Relaxed structures from a DFT study of the aqueous equilibrium [VO(O2)(H2O)4]⁺ ⇌ [VO(O2)(OH)(H2O)2] + H2O + H⁺; ligand, in any protonation state: peroxide

They can include metastable forms and fragments. Learned potentials proposed many of the starting structures.

A dissolved species (8 H, 7 O and 1 V atoms, charge +1, singlet), relaxed in B3LYP-D4 in a continuum of water:
16
pbc="F F F"
V -0.013 0.201 -0.788
O -0.713 -1.1 -1.898
O -1.653 -0.114 -1.576
O 1.261 0.805 0.799
O -0.691 -0.999 1.015
O 1.523 -1.215 -0.815
O 0.716 1.213 -1.751
O -1.22 1.655 0.114
H 1.573 1.726 0.78
H 0.934 0.629 1.698
H -1.657 -1.032 1.113
H -0.399 -1.925 1.019
H 2.145 -1.12 -0.073
H 1.251 -2.148 -0.843
H -2.148 1.399 0.252
H -0.91 2.027 0.957

A dissolved species (6 H, 6 O and 1 V atoms, charge +1, singlet), relaxed in B3LYP-D4 in a continuum of water:
13
pbc="F F F"
V -0.477 0.429 -0.102
O -0.907 1.878 0.921
O -0.318 2.236 -0.303
O -1.13 -0.479 1.669
O 0.582 0.568 -1.906
O 1.054 -0.833 0.261
O -1.739 -0.111 -0.866
H -1.269 -1.442 1.633
H -0.612 -0.299 2.474
H 1.472 0.962 -1.862
H 0.664 -0.254 -2.422
H 1.013 -1.53 0.939
H 1.667 -1.126 -0.436

A dissolved species (8 H, 7 O and 1 V atoms, charge +1, singlet), relaxed in B3LYP-D4 in a continuum of water:
16
pbc="F F F"
V 0.249 -0.167 0.8
O 1.577 0.839 1.599
O 2.055 -0.384 1.116
O -0.728 1.652 1.114
O -1.55 -0.351 -0.333
O 0.806 0.815 -1.151
O -0.464 -0.915 1.99
O 0.676 -1.914 -0.271
H -1.528 1.749 0.568
H -0.196 2.456 0.986
H -2.12 -1.103 -0.1
H -1.486 -0.336 -1.303
H 0.253 1.557 -1.445
H 0.894 0.234 -1.924
H 1.542 -1.933 -0.714
H 0.021 -2.199 -0.932

A dissolved species (6 H, 6 O and 1 V atoms, charge +1, singlet), relaxed in B3LYP-D4 in a continuum of water:
13
pbc="F F F"
V 0.132 0.273 0.47
O -1.015 0.924 1.73
O -0.341 1.943 1.037
O 1.165 1.49 -0.887
O -0.411 -0.575 -1.274
O 1.479 -0.18 1.135
O -0.845 -1.506 1.028
H -0.267 -2.156 1.468
H 0.037 -0.417 -2.124
H 1.81 1.043 -1.463
H -0.742 -1.492 -1.258
H 0.622 2.056 -1.463
H -1.625 -1.404 1.601

A dissolved species (8 H, 7 O and 1 V atoms, charge +1, singlet), relaxed in B3LYP-D4 in a continuum of water:
16
pbc="F F F"
V -0.412 -0.546 0.373
O 1.112 -1.611 -0.025
O 1.471 -1.004 1.2
O -1.746 0.545 -0.208
O -1.232 -1.528 1.278
O -0.264 0.914 1.898
O 1.023 0.975 -0.615
O -0.818 -1.472 -1.475
H 1.272 0.779 -1.533
H -0.069 -1.723 -2.042
H 0.615 1.254 2.14
H -0.809 1.69 1.684
H -1.527 1.098 -0.978
H -1.454 -0.999 -2.038
H 0.754 1.907 -0.607
H 2.086 -0.277 0.947

A dissolved species with 12 outer waters (32 H, 19 O and 1 V atoms, charge +1, singlet), relaxed in B3LYP-D4 in a continuum of water:
52
pbc="F F F"
V -0.691 1.193 -0.031
O -1.142 0.452 -1.679
O -2.227 0.484 -0.795
O 0.57 1.515 1.594
O -0.29 -0.981 0.654
O 1.16 0.95 -0.942
O -0.804 2.751 -0.278
O -2.069 1.195 1.54
H 1.128 2.353 1.572
H 1.158 0.767 1.87
H -1.047 -1.296 1.207
H 0.525 -1.088 1.191
H 1.989 0.813 -0.412
H 1.205 0.278 -1.69
H -2.399 0.28 1.748
H -1.741 1.579 2.396
O -1.073 2.269 3.819
H -1.171 1.714 4.609
H -0.19 2.055 3.466
O -2.641 -1.402 1.907
H -2.828 -1.805 2.768
H -3.303 -1.775 1.259
O 1.324 -0.832 -2.882
H 0.83 -1.59 -2.482
H 2.234 -1.147 -2.996
O -2.916 -2.607 -2.232
H -3.139 -3.461 -2.665
H -1.958 -2.663 -2.011
O -4.344 -2.271 0.037
H -3.827 -2.429 -0.8
H -4.778 -3.116 0.233
O -0.215 -2.635 -1.526
H -0.218 -2.096 -0.696
H 0.142 -3.5 -1.278
O 3.935 3.281 -0.178
H 4.738 3.804 -0.325
H 3.36 3.406 -0.978
O -3.688 -4.999 -3.453
H -3.1 -5.293 -4.167
H -3.707 -5.746 -2.833
O 2.076 3.32 -2.155
H 1.627 2.529 -1.784
H 1.44 4.043 -2.04
O 2.09 -0.655 2.026
H 2.465 -0.893 2.888
H 2.828 -0.311 1.471
O 3.613 0.606 0.172
H 4.153 0.119 -0.469
H 3.892 1.553 0.097
O 1.961 3.736 1.646
H 2.304 3.893 2.539
H 2.758 3.651 1.068

A dissolved species with 12 outer waters (32 H, 19 O and 1 V atoms, charge +1, singlet), relaxed in B3LYP-D4 in a continuum of water:
52
pbc="F F F"
V 0.889 -0.129 -0.839
O 0.791 -1.305 -2.263
O -0.15 -0.273 -2.384
O 1.28 0.343 1.166
O -0.652 -1.42 0.235
O 2.153 -1.666 -0.281
O 2.064 0.86 -1.266
O -0.514 1.322 -0.534
H 1.476 1.3 1.356
H 0.598 0.074 1.826
H -1.581 -1.374 -0.112
H -0.381 -2.369 0.191
H 2.763 -1.52 0.498
H 1.714 -2.55 -0.2
H -1.402 1.25 -0.974
H -0.692 1.666 0.385
O -3.208 -1.255 -0.638
H -3.312 -0.298 -0.868
H -3.917 -1.471 -0.015
O 4.025 -1.21 1.556
H 4.233 -0.296 1.238
H 3.703 -1.092 2.463
O 4.411 1.265 0.396
H 4.161 1.974 1.008
H 3.654 1.2 -0.218
O -2.186 -2.27 -2.997
H -1.525 -1.552 -2.99
H -2.708 -2.074 -2.188
O 1.589 2.958 1.705
H 1.78 3.357 0.817
H 2.277 3.281 2.307
O 0.541 -3.822 -0.144
H 0.573 -4.574 0.466
H 0.138 -4.153 -0.994
O 2.05 3.704 -0.863
H 2.028 2.78 -1.183
H 1.285 4.13 -1.28
O -3.067 1.353 -1.338
H -3.345 1.679 -2.207
H -3.314 2.052 -0.676
O -0.866 -0.339 2.733
H -0.989 -0.933 1.957
H -0.789 -0.908 3.513
O -3.395 3.188 0.613
H -2.612 2.943 1.157
H -4.157 3.092 1.204
O -0.607 -4.46 -2.492
H -1.219 -3.701 -2.68
H -1.169 -5.249 -2.498
O -1.102 2.317 1.9
H -1.107 1.47 2.394
H -0.209 2.703 2.04
